Relaxed point defects in Nb24O25 (P4/mmm)

Each is one defect in a periodic cell, named by the atoms that it adds and removes. Nearby atoms may have rearranged, and its site needn't be the most stable one. Unless it was free, the lattice is the bulk crystal's, which may come from another functional.

One O vacancy (Nb48O49), relaxed in r2SCAN:
97
Lattice="0 0 8.4547 0 11.9761 8.4547 -11.9761 0 8.4547" pbc="T T T"
Nb 0 0 1.901
O -1.499 1.499 2.119
O -2.99 0 4.227
O 0 0 4.227
Nb -4.465 1.515 4.227
Nb -1.645 1.645 4.227
O 0 2.99 4.227
Nb -1.515 4.465 4.227
O -7.475 1.502 6.343
O -4.501 1.502 6.343
O -1.499 1.499 6.336
Nb -2.995 2.995 6.311
O -4.492 4.492 6.343
O -1.502 4.501 6.343
O -1.502 7.475 6.343
Nb -5.988 0 6.379
Nb 0 5.988 6.379
Nb 0 0 6.554
O -8.968 0 8.455
O -3.008 0 8.455
Nb -10.507 1.47 8.455
Nb -7.448 1.476 8.455
Nb -4.528 1.476 8.455
Nb -1.47 1.47 8.455
O -5.988 2.998 8.455
O 0 3.008 8.455
Nb -7.465 4.511 8.455
Nb -4.511 4.511 8.455
Nb -1.476 4.528 8.455
O -2.998 5.988 8.455
Nb -1.476 7.448 8.455
Nb -4.511 7.465 8.455
O 0 8.968 8.455
Nb -1.47 10.507 8.455
Nb -5.988 0 10.53
Nb -5.988 5.988 10.538
Nb 0 5.988 10.53
O -10.477 1.499 10.573
O -7.475 1.502 10.566
O -4.501 1.502 10.566
Nb -8.982 2.995 10.598
Nb -2.995 2.995 10.598
O -7.485 4.492 10.566
O -4.492 4.492 10.566
O -1.502 4.501 10.566
O -4.492 7.485 10.566
O -1.502 7.475 10.566
Nb -2.995 8.982 10.598
O -1.499 10.477 10.573
O -8.986 0 12.682
Nb -7.511 1.515 12.682
Nb -10.331 1.645 12.682
O -5.988 2.993 12.682
Nb -10.462 4.465 12.682
Nb -7.501 4.476 12.682
Nb -4.476 4.476 12.682
O -8.983 5.988 12.682
O -2.993 5.988 12.682
Nb -7.501 7.501 12.682
Nb -4.476 7.501 12.682
Nb -1.515 7.511 12.682
O -5.988 8.983 12.682
O 0 8.986 12.682
Nb -1.645 10.331 12.682
Nb -4.465 10.462 12.682
O -10.477 1.499 14.791
Nb -8.982 2.995 14.766
O -10.474 4.501 14.798
O -7.485 4.492 14.798
Nb -5.988 5.988 14.826
O -10.474 7.475 14.798
O -7.485 7.485 14.798
O -4.492 7.485 14.798
Nb -8.982 8.982 14.766
Nb -2.995 8.982 14.766
O -7.475 10.474 14.798
O -4.501 10.474 14.798
O -1.499 10.477 14.791
Nb -10.5 4.528 16.909
O -8.978 5.988 16.909
Nb -10.5 7.448 16.909
Nb -7.465 7.465 16.909
O -5.988 8.978 16.909
Nb -10.507 10.507 16.909
Nb -7.448 10.5 16.909
Nb -4.528 10.5 16.909
O -10.474 4.501 19.021
O -10.474 7.475 19.021
O -7.485 7.485 19.021
O -10.477 10.477 19.028
O -7.475 10.474 19.021
O -4.501 10.474 19.021
Nb -8.982 8.982 19.053
Nb -10.462 7.511 21.137
Nb -10.331 10.331 21.137
Nb -7.511 10.462 21.137
O -10.477 10.477 23.246
